Relaxed surfaces of HgAg2 (Immm)

Miller indices refer to the conventional cell with roughly a = 3.0 Å, b = 8.9 Å, c = 4.2 Å. A slab's termination, or an adsorbate's site, needn't be the most stable one. Unless it was free, the lattice is the bulk crystal's, which may come from another functional.

A (101) slab (12 Ag and 6 Hg atoms), relaxed in r2SCAN+rVV10:
18
Lattice="5.0795 0 0 -2.5398 4.4482 0 0 0 26.5273" pbc="T T F"
Hg 4.976 0 6.828
Ag 2.403 1.503 7.242
Ag -0.137 2.945 7.242
Hg 3.309 0 9.575
Ag 0.722 1.502 9.629
Ag 3.261 2.946 9.629
Hg 1.502 0 12.046
Ag 4.037 1.51 12.05
Ag 1.497 2.938 12.05
Hg 4.805 0 14.481
Ag 2.27 1.51 14.477
Ag -0.27 2.938 14.477
Ag 0.505 1.502 16.899
Ag 3.045 2.946 16.899
Hg 2.998 0 16.953
Ag 3.904 1.503 19.286
Ag 1.364 2.945 19.286
Hg 1.331 0 19.7

A (031) slab (12 Ag and 6 Hg atoms), relaxed in r2SCAN+rVV10:
18
Lattice="3.0123 0 0 1.5062 7.5778 0 0 0 26.4464" pbc="T T F"
Hg 1.511 0.843 7.02
Ag 3.015 3.387 7.232
Ag 1.508 5.893 7.252
Hg 1.508 4.204 9.637
Ag 3.014 6.774 9.593
Ag 3.012 1.665 9.655
Ag 1.507 2.518 12.03
Ag 3.013 5.019 12.042
Hg 1.508 7.541 12.017
Ag 1.505 0.793 14.416
Hg 3.01 3.348 14.43
Ag 1.506 5.87 14.405
Ag 3.012 1.646 16.792
Hg 3.011 6.685 16.809
Ag 1.505 4.115 16.853
Ag 3.011 4.996 19.195
Ag 1.504 7.502 19.214
Hg 1.501 2.468 19.427

A (100) slab (40 Ag and 20 Hg atoms), relaxed in r2SCAN+rVV10:
60
Lattice="8.1799 0 0 0 8.8964 0 0 0 29.4615" pbc="T T F"
Hg 0 0 7.215
Ag 0 3.023 7.524
Ag 0 5.873 7.524
Hg 2.393 4.448 8.252
Hg 5.787 4.448 8.252
Ag 2.006 1.565 8.78
Ag 6.174 1.565 8.78
Ag 2.006 7.331 8.78
Ag 6.174 7.331 8.78
Hg 4.09 0 9.838
Ag 4.09 2.951 10.145
Ag 4.09 5.946 10.145
Hg 0 0 10.305
Ag 0 2.949 10.351
Ag 0 5.948 10.351
Hg 2.067 4.448 11.644
Hg 6.113 4.448 11.644
Ag 2.105 1.507 11.727
Ag 6.075 1.507 11.727
Ag 2.105 7.39 11.727
Ag 6.075 7.39 11.727
Hg 0 0 13.248
Hg 4.09 0 13.174
Ag 0 2.929 13.247
Ag 4.09 2.96 13.226
Ag 4.09 5.936 13.226
Ag 0 5.967 13.247
Ag 2.067 1.503 14.731
Ag 6.112 1.503 14.731
Hg 2.028 4.448 14.731
Hg 6.151 4.448 14.731
Ag 2.067 7.394 14.731
Ag 6.112 7.394 14.731
Hg 0 0 16.214
Ag 0 2.929 16.214
Ag 4.09 2.96 16.235
Ag 4.09 5.936 16.235
Ag 0 5.967 16.214
Hg 4.09 0 16.287
Ag 2.105 1.507 17.734
Ag 6.075 1.507 17.734
Ag 2.105 7.39 17.734
Ag 6.075 7.39 17.734
Hg 2.067 4.448 17.817
Hg 6.113 4.448 17.817
Ag 0 2.949 19.111
Ag 0 5.948 19.111
Hg 0 0 19.156
Ag 4.09 2.951 19.316
Ag 4.09 5.946 19.316
Hg 4.09 0 19.624
Ag 2.006 1.565 20.681
Ag 6.174 1.565 20.681
Ag 2.006 7.331 20.681
Ag 6.174 7.331 20.681
Hg 2.393 4.448 21.209
Hg 5.787 4.448 21.209
Ag 0 3.023 21.937
Ag 0 5.873 21.937
Hg 0 0 22.246

A (010) slab (16 Ag and 8 Hg atoms), relaxed in r2SCAN+rVV10:
24
Lattice="3.0123 0 0 0 8.1799 0 0 0 32.1928" pbc="T T F"
Hg 0 0 7.311
Ag 1.506 2.087 8.722
Ag 1.506 6.093 8.722
Ag 0 4.09 10.02
Ag 0 0 10.254
Hg 1.506 2.085 11.655
Hg 1.506 6.095 11.655
Ag 0 0 13.187
Ag 0 4.09 13.155
Ag 1.506 2.053 14.593
Ag 1.506 6.127 14.593
Hg 0 0 16.096
Hg 0 4.09 16.097
Ag 1.506 2.037 17.599
Ag 1.506 6.142 17.599
Ag 0 0 19.038
Ag 0 4.09 19.006
Hg 1.506 2.005 20.538
Hg 1.506 6.175 20.538
Ag 0 4.09 21.939
Ag 0 0 22.173
Ag 1.506 2.003 23.47
Ag 1.506 6.177 23.47
Hg 0 4.09 24.882
